Relaxed surfaces of Na2SbBiSe4 (Cm)

Miller indices refer to the conventional cell with roughly a = 7.3 Å, b = 12.6 Å, c = 14.3 Å, beta = 99.8°. A slab's termination, or an adsorbate's site, needn't be the most stable one. Unless it was free, the lattice is the bulk crystal's, which may come from another functional.

A (13-3) slab (12 Bi, 24 Na, 12 Sb and 48 Se atoms), relaxed in r2SCAN with the first 48 atoms held:
96
Lattice="12.5553 0 0 4.1814 17.094 0 0 0 24.117" pbc="T T F"
Se 4.181 4.187 10.4
Se 4.178 8.253 10.426
Na 10.457 2.05 10.536
Sb 2.086 6.434 10.482
Sb 6.271 6.434 10.482
Na 10.456 10.554 10.506
Se 4.176 12.779 10.526
Se 8.363 12.787 10.525
Se 12.55 12.785 10.522
Bi 10.45 14.864 10.55
Na 2.071 2.066 10.559
Na 6.29 2.067 10.56
Se 8.477 4.298 10.561
Se 12.437 4.298 10.563
Na 6.212 10.611 10.59
Na 14.699 10.611 10.59
Bi 6.286 14.875 10.567
Bi 14.628 14.871 10.56
Se 8.36 16.944 10.601
Se 4.176 16.958 10.595
Se 12.549 16.956 10.592
Sb 10.457 6.078 10.727
Se 8.168 8.445 10.706
Se 12.743 8.444 10.706
Se 10.456 6.238 13.39
Se 10.454 10.304 13.416
Na 4.177 4.101 13.525
Na 8.346 4.117 13.549
Na 12.565 4.118 13.549
Sb 8.361 8.486 13.472
Sb 12.547 8.485 13.472
Na 4.176 12.605 13.496
Se 6.27 14.836 13.512
Se 10.451 14.831 13.516
Se 14.638 14.838 13.514
Bi 4.17 16.915 13.54
Bi 8.348 16.922 13.55
Se 2.087 1.913 13.582
Se 6.27 1.915 13.585
Se 10.454 1.901 13.59
Se 2.197 6.349 13.551
Se 6.157 6.349 13.552
Na 8.419 12.662 13.58
Na 12.487 12.662 13.58
Bi 12.562 16.926 13.557
Sb 4.177 8.129 13.717
Se 6.463 10.495 13.696
Se 14.443 10.496 13.696
Na 8.38 0 7.646
Na 4.182 8.463 7.557
Se 6.269 10.731 7.624
Se 10.455 10.714 7.612
Se 14.656 10.728 7.621
Na 8.358 17.048 7.648
Na 4.199 17.068 7.649
Se 6.136 2.142 7.662
Se 2 2.285 7.692
Se 10.459 2.255 7.651
Se 10.351 6.25 7.685
Na 8.368 8.498 7.71
Na 12.495 8.555 7.72
Bi 4.171 12.668 7.748
Bi 12.553 12.693 7.75
Se 6.282 14.871 7.687
Se 10.466 14.864 7.686
Se 14.634 14.873 7.687
Sb 4.423 4.048 7.784
Sb 8.705 4.238 7.784
Sb 12.721 4.169 7.811
Se 6.276 6.313 7.804
Se 1.899 6.38 7.809
Bi 8.348 12.689 7.751
Se 4.096 8.321 16.324
Sb 10.708 10.431 16.283
Sb 14.786 10.652 16.342
Bi 2.075 2.009 16.358
Bi 6.243 2.017 16.358
Bi 10.445 2.01 16.362
Na 10.415 6.152 16.418
Se 12.352 8.387 16.367
Se 8.336 8.456 16.377
Sb 6.638 10.555 16.367
Se 4.018 12.501 16.356
Se 4.184 16.922 16.416
Se 8.366 16.923 16.422
Se 12.56 16.911 16.42
Se 4.183 3.953 16.499
Se 8.363 3.976 16.483
Se 12.548 3.976 16.481
Na 2.068 6.181 16.46
Na 6.273 6.225 16.466
Se 12.497 12.403 16.478
Se 8.306 12.526 16.505
Na 6.269 14.704 16.466
Na 10.468 14.717 16.471
Na 14.645 14.735 16.459

A (010) slab (6 Bi, 12 Na, 6 Sb and 24 Se atoms), relaxed in r2SCAN with the first 16 atoms held:
48
Lattice="7.2474 0 0 -2.4127 14.0957 0 0 0 25.6802" pbc="T T F"
Se 2.348 1.851 11.679
Na 2.38 7.042 11.734
Na 7.235 0.013 11.809
Sb 4.829 3.658 11.793
Se 4.832 8.873 11.791
Bi -0.01 10.571 11.8
Se 2.416 12.272 11.796
Se -0.115 5.19 11.989
Se 3.508 5.19 13.691
Na 3.611 0.013 13.871
Sb 1.205 3.658 13.887
Na 6.004 7.042 13.946
Se 1.208 8.873 13.889
Bi 3.614 10.571 13.88
Se -1.208 12.272 13.885
Se 5.972 1.851 14.001
Se 4.851 8.917 7.539
Na 7.222 0.04 7.589
Se 2.333 1.789 7.65
Se 0.026 5.243 7.628
Na 2.578 7.035 7.637
Se 2.41 12.266 7.572
Bi 0.049 10.591 7.698
Sb 5.216 3.766 7.768
Bi 3.655 10.573 9.376
Se 6.092 1.952 9.501
Sb 1.365 3.258 9.45
Se 3.813 5.147 9.544
Se 1.189 8.886 9.482
Se -1.149 12.235 9.491
Na 3.656 0.035 9.551
Na -1.214 7.128 9.553
Na 0.032 0.035 16.129
Se 0.189 5.147 16.136
Na 2.41 7.128 16.127
Se 2.468 1.952 16.179
Sb 4.989 3.258 16.23
Se 4.813 8.886 16.198
Se 2.475 12.235 16.189
Bi 0.031 10.573 16.305
Sb 1.592 3.766 17.912
Se 5.957 1.789 18.03
Na -1.046 7.035 18.044
Bi 3.673 10.591 17.982
Na 3.599 0.04 18.091
Se 3.65 5.243 18.053
Se 1.227 8.917 18.141
Se -1.214 12.266 18.108

A (13-3) slab (12 Bi, 24 Na, 12 Sb and 48 Se atoms), relaxed in r2SCAN with the first 24 atoms held:
96
Lattice="12.5553 0 0 4.1814 17.094 0 0 0 26.8009" pbc="T T F"
Se 4.176 8.289 13.084
Se 4.174 12.355 13.11
Bi 6.264 1.873 13.234
Bi 10.442 1.879 13.244
Na 2.066 6.168 13.243
Na 6.285 6.169 13.243
Na 10.453 6.153 13.219
Se 8.472 8.4 13.245
Se 12.432 8.401 13.247
Sb 6.267 10.537 13.166
Sb 14.637 10.537 13.166
Na 10.451 14.656 13.19
Se 4.171 16.882 13.21
Se 8.358 16.889 13.209
Se 12.545 16.888 13.206
Bi 2.1 1.883 13.251
Se 4.174 3.952 13.285
Se 8.363 3.964 13.276
Se 12.545 3.967 13.279
Na 6.207 14.714 13.274
Na 14.694 14.713 13.274
Sb 10.452 10.18 13.411
Se 8.163 12.547 13.39
Se 12.738 12.546 13.39
Se 12.393 10.661 7.515
Sb 12.486 9.233 9.491
Na 12.504 12.681 9.651
Na 4.259 12.578 10.183
Na 4.232 4.024 10.308
Na 8.347 4.024 10.314
Na 12.579 4.285 10.346
Se 2.379 6.174 10.293
Se 10.215 6.197 10.267
Na 8.406 12.621 10.301
Se 14.643 14.841 10.322
Se 6.282 14.851 10.318
Se 10.456 14.852 10.304
Se 2.066 1.903 10.448
Se 6.338 6.356 10.39
Bi 4.187 16.795 10.448
Bi 8.344 16.784 10.445
Bi 12.586 16.751 10.443
Se 6.275 1.892 10.451
Se 10.484 1.896 10.458
Sb 4.158 7.969 10.455
Sb 8.498 8.032 10.487
Se 14.557 10.641 10.546
Se 6.374 10.576 10.624
Se 10.494 10.544 10.724
Sb 8.339 12.433 16.144
Na 12.512 8.269 16.184
Sb 12.586 12.388 16.152
Na 12.513 16.752 16.168
Se 2.066 1.86 16.319
Bi 4.162 3.85 16.339
Bi 12.546 3.858 16.333
Na 4.193 8.264 16.253
Se 6.279 1.788 16.361
Se 10.436 1.806 16.354
Bi 8.36 3.817 16.392
Se 2.09 6.032 16.36
Se 6.269 6.048 16.403
Se 10.41 6.028 16.428
Na 8.35 8.254 16.397
Se 10.335 10.527 16.42
Se 14.74 10.525 16.375
Sb 4.181 12.344 16.351
Se 10.527 14.523 16.35
Na 4.182 16.743 16.369
Na 8.397 16.757 16.438
Se 6.223 10.6 16.543
Se 14.534 14.639 16.522
Se 6.323 14.698 16.521
Sb 10.604 14.21 19.023
Bi 10.454 6.144 19.147
Bi 2.065 6.178 19.098
Bi 6.228 6.154 19.136
Se 4.016 12.54 19.128
Sb 14.956 14.592 19.111
Sb 6.535 14.918 19.133
Na 10.632 1.932 19.25
Se 8.346 3.839 19.236
Se 4.118 4.007 19.212
Se 12.601 3.99 19.211
Se 12.503 8.107 19.184
Na 14.581 10.264 19.247
Se 12.384 12.39 19.236
Na 2.075 1.817 19.268
Na 6.059 1.942 19.251
Se 4.198 8.136 19.252
Se 8.347 8.094 19.347
Na 10.405 10.247 19.303
Se 8.51 12.741 19.295
Se 4.081 16.594 19.292
Na 6.313 10.23 19.381
Se 8.23 16.794 19.358

A (101) slab (12 Bi, 24 Na, 12 Sb and 48 Se atoms), relaxed in r2SCAN with the first 48 atoms held:
96
Lattice="12.5624 0 0 0 17.0882 0 0 0 24.1137" pbc="T T F"
Sb 0 8.125 10.399
Se 2.29 10.492 10.42
Se 10.273 10.492 10.42
Se 2.096 1.912 10.533
Se 6.281 1.901 10.523
Se 10.466 1.912 10.533
Na 4.246 12.657 10.536
Na 8.316 12.657 10.536
Na 0 4.098 10.591
Na 4.171 4.115 10.567
Na 8.391 4.115 10.567
Se 1.98 6.345 10.565
Se 10.583 6.345 10.565
Sb 4.188 8.482 10.643
Sb 8.375 8.482 10.643
Na 0 12.6 10.619
Se 2.092 14.83 10.604
Se 6.281 14.826 10.597
Se 10.471 14.83 10.604
Bi 0 16.903 10.583
Bi 4.18 16.92 10.56
Bi 8.382 16.92 10.56
Se 6.281 6.236 10.725
Se 6.281 10.3 10.697
Sb 6.281 6.076 13.388
Se 3.992 8.443 13.409
Se 8.571 8.443 13.409
Na 2.035 10.609 13.525
Na 10.527 10.609 13.525
Bi 2.101 14.871 13.549
Bi 10.462 14.871 13.549
Se 0 16.941 13.512
Se 4.185 16.952 13.523
Se 8.377 16.952 13.523
Na 6.281 2.049 13.581
Na 2.11 2.066 13.556
Na 10.452 2.066 13.556
Se 4.302 4.297 13.554
Se 8.261 4.297 13.554
Sb 2.094 6.433 13.632
Sb 10.469 6.433 13.632
Na 6.281 10.551 13.608
Se 0 12.778 13.586
Se 4.189 12.782 13.593
Se 8.373 12.782 13.593
Bi 6.281 14.855 13.572
Se 0 4.187 13.715
Se 0 8.252 13.686
Se 0 3.928 7.622
Se 4.172 3.979 7.638
Se 8.39 3.979 7.638
Se 4.005 12.558 7.597
Se 8.558 12.558 7.597
Na 6.281 14.693 7.646
Na 2.095 14.778 7.642
Na 10.467 14.778 7.642
Na 6.281 6.12 7.685
Na 2.059 6.171 7.659
Na 10.503 6.171 7.659
Se 4.359 8.428 7.72
Se 8.204 8.428 7.72
Se 0 16.921 7.695
Se 4.213 16.924 7.699
Se 8.349 16.924 7.699
Bi 2.089 2.011 7.758
Bi 6.281 2.009 7.756
Bi 10.473 2.011 7.758
Se 0 8.246 7.813
Sb 6.281 10.188 7.834
Sb 2.166 10.748 7.76
Sb 10.397 10.748 7.76
Se 0 12.439 7.783
Sb 0 3.886 16.328
Sb 4.288 4.255 16.304
Sb 8.274 4.255 16.304
Se 2.313 6.392 16.293
Se 10.249 6.392 16.293
Se 2.024 2.203 16.43
Se 10.538 2.203 16.43
Se 6.281 2.27 16.446
Se 6.281 6.153 16.448
Na 4.224 8.579 16.399
Na 8.338 8.579 16.399
Bi 0 12.674 16.365
Bi 4.165 12.691 16.364
Bi 8.398 12.691 16.364
Se 2.111 14.86 16.427
Se 6.281 14.869 16.427
Se 10.451 14.86 16.427
Se 2.078 10.738 16.486
Se 6.281 10.711 16.5
Se 10.484 10.738 16.486
Na 0 17.05 16.464
Na 4.202 17.07 16.466
Na 8.36 17.07 16.466
Na 0 8.411 16.555

A (11-3) slab (9 Bi, 18 Na, 9 Sb and 36 Se atoms), relaxed in r2SCAN with the first 24 atoms held:
72
Lattice="7.2515 0 0 2.4078 21.8865 0 0 0 25.7186" pbc="T T F"
Na 6.067 3.502 11.539
Se 7.24 6.232 11.453
Bi 1.207 8.945 11.508
Na 3.622 14.427 11.498
Se 4.884 17.285 11.501
Se 2.403 11.619 11.554
Se 4.938 0.812 11.696
Sb 6.027 19.685 11.725
Sb 2.399 21.564 12.742
Se 1.312 2.115 12.792
Na 2.339 5.058 12.849
Se 3.613 7.84 12.798
Bi 4.823 10.525 12.838
Na 7.246 16.001 12.824
Se 8.313 18.8 12.777
Se 6.031 13.23 12.891
Sb 3.616 1.278 14.089
Se 7.241 9.44 14.144
Se 4.883 20.313 14.051
Na 6.065 6.614 14.159
Bi 8.435 12.131 14.19
Se 2.4 14.833 14.24
Na 3.59 17.615 14.182
Se 4.597 3.865 14.266
Se 3.664 1.376 7.498
Se 6.056 6.976 7.537
Na 7.352 9.664 7.608
Se 8.53 12.369 7.569
Bi 4.698 3.779 7.71
Se 3.693 18.006 7.69
Na 4.961 20.639 7.744
Sb 2.203 14.711 7.806
Se 7.101 3.124 8.716
Se 4.591 14.197 8.738
Se 7.308 19.266 8.784
Na 5.873 0.281 8.9
Bi 0.89 5.802 8.878
Se 2.408 8.446 8.86
Na 3.559 11.293 8.879
Sb 5.692 16.831 8.924
Bi 4.727 7.399 10.011
Sb 2.238 18.43 9.957
Na 2.391 1.792 10.055
Se 3.618 4.593 10.097
Na 7.187 12.829 10.109
Se 8.475 15.523 10.106
Se 5.985 10.043 10.183
Se 3.355 20.981 10.196
Se 6.159 0.153 15.495
Se 3.654 11.027 15.508
Se 1.231 5.598 15.617
Na 2.433 8.283 15.585
Se 6.013 16.472 15.607
Na 7.269 19.256 15.593
Sb 7.304 2.596 15.74
Bi 4.901 13.68 15.679
Se 2.28 1.712 16.792
Sb 3.906 4.329 16.796
Na 6.068 9.821 16.793
Se 7.232 12.635 16.835
Bi 8.741 15.262 16.809
Na 3.69 20.766 16.779
Se 5.041 6.862 16.919
Se 2.524 17.958 16.965
Sb 7.442 6.368 17.888
Na 4.643 0.47 17.983
Se 5.973 3.098 17.99
Bi 4.93 17.313 17.984
Se 1.055 8.728 18.142
Na 2.288 11.417 18.078
Se 3.582 14.099 18.156
Se 5.963 19.71 18.161
